Relaxed point defects in Mo3Si4 (I4/mmm)

Each is one defect in a periodic cell, named by the atoms that it adds and removes. Nearby atoms may have rearranged, and its site needn't be the most stable one. Unless it was free, the lattice is the bulk crystal's, which may come from another functional.

One interstitial P atom (Mo30PSi40), relaxed in r2SCAN with the lattice free:
71
Lattice="-9.6262 3.202 -0.0005 -3.2093 -9.6079 0.0016 1.6046 4.8024 9.5243" pbc="T T T"
Mo -3.213 -6.445 0.038
Mo -6.421 -3.238 0.009
Mo -3.216 -3.241 0.021
Mo -9.616 -0.031 0.021
Mo -6.412 -0.04 0.004
Si -5.323 -8.038 1.303
Si -10.718 -4.826 1.303
Si -7.969 -4.832 1.311
Si -4.835 -4.824 1.303
Si -4.825 -1.651 1.307
Si -1.604 -1.654 1.301
Si -11.213 -1.616 1.306
Si -8.007 -1.627 1.308
Si -4.862 1.545 1.307
Si -8.013 1.551 1.3
Si -3.207 -8.231 1.881
Si -9.585 -3.166 2.745
Si -6.426 -3.221 2.695
Si -3.229 -3.243 2.683
Si -9.61 -0.062 2.696
Si -6.398 -0.07 2.684
Si -3.257 -0.113 2.745
Si -6.457 -6.39 2.754
Si -3.209 -6.171 2.818
Si -6.365 3.109 2.751
P -9.623 2.963 3.309
Mo -8.026 -4.828 3.922
Mo -4.851 -4.809 3.941
Mo -4.823 -1.654 3.928
Mo -1.654 -1.699 3.929
Mo -11.199 -1.605 3.947
Mo -8.006 -1.628 3.927
Mo -7.963 1.505 3.926
Mo -4.805 1.546 3.921
Mo -1.62 1.564 3.87
Mo -8.001 4.774 3.867
Mo -3.213 -6.44 5.638
Mo -9.624 -3.246 5.625
Mo -6.424 -3.246 5.624
Mo -3.224 -3.245 5.65
Mo -9.614 -0.05 5.65
Mo -6.402 -0.046 5.633
Mo -3.214 -0.045 5.639
Mo -6.4 3.167 5.629
Mo -3.211 3.154 5.624
Mo -9.627 3.163 5.737
Si -4.816 -4.857 6.838
Si -11.232 -1.649 6.843
Si -8.016 -1.645 6.839
Si -4.817 -1.638 6.843
Si -8.011 1.571 6.847
Si -4.811 1.559 6.838
Si -8.019 4.766 6.847
Si -4.809 4.761 6.833
Si -1.606 -1.64 6.858
Si -1.606 1.565 6.851
Si -6.414 -3.267 8.196
Si -3.207 -3.25 8.224
Si -9.626 -0.041 8.226
Si -6.42 -0.018 8.198
Si -3.206 -0.046 8.228
Si -3.227 3.138 8.21
Si -6.393 3.189 8.211
Si -0.005 3.152 8.217
Si -6.408 6.359 8.211
Si -9.63 3.163 8.258
Mo -8.019 7.946 9.442
Mo -7.982 -1.672 9.504
Mo -4.846 -1.615 9.506
Mo -7.981 1.598 9.514
Mo -1.642 4.724 9.504
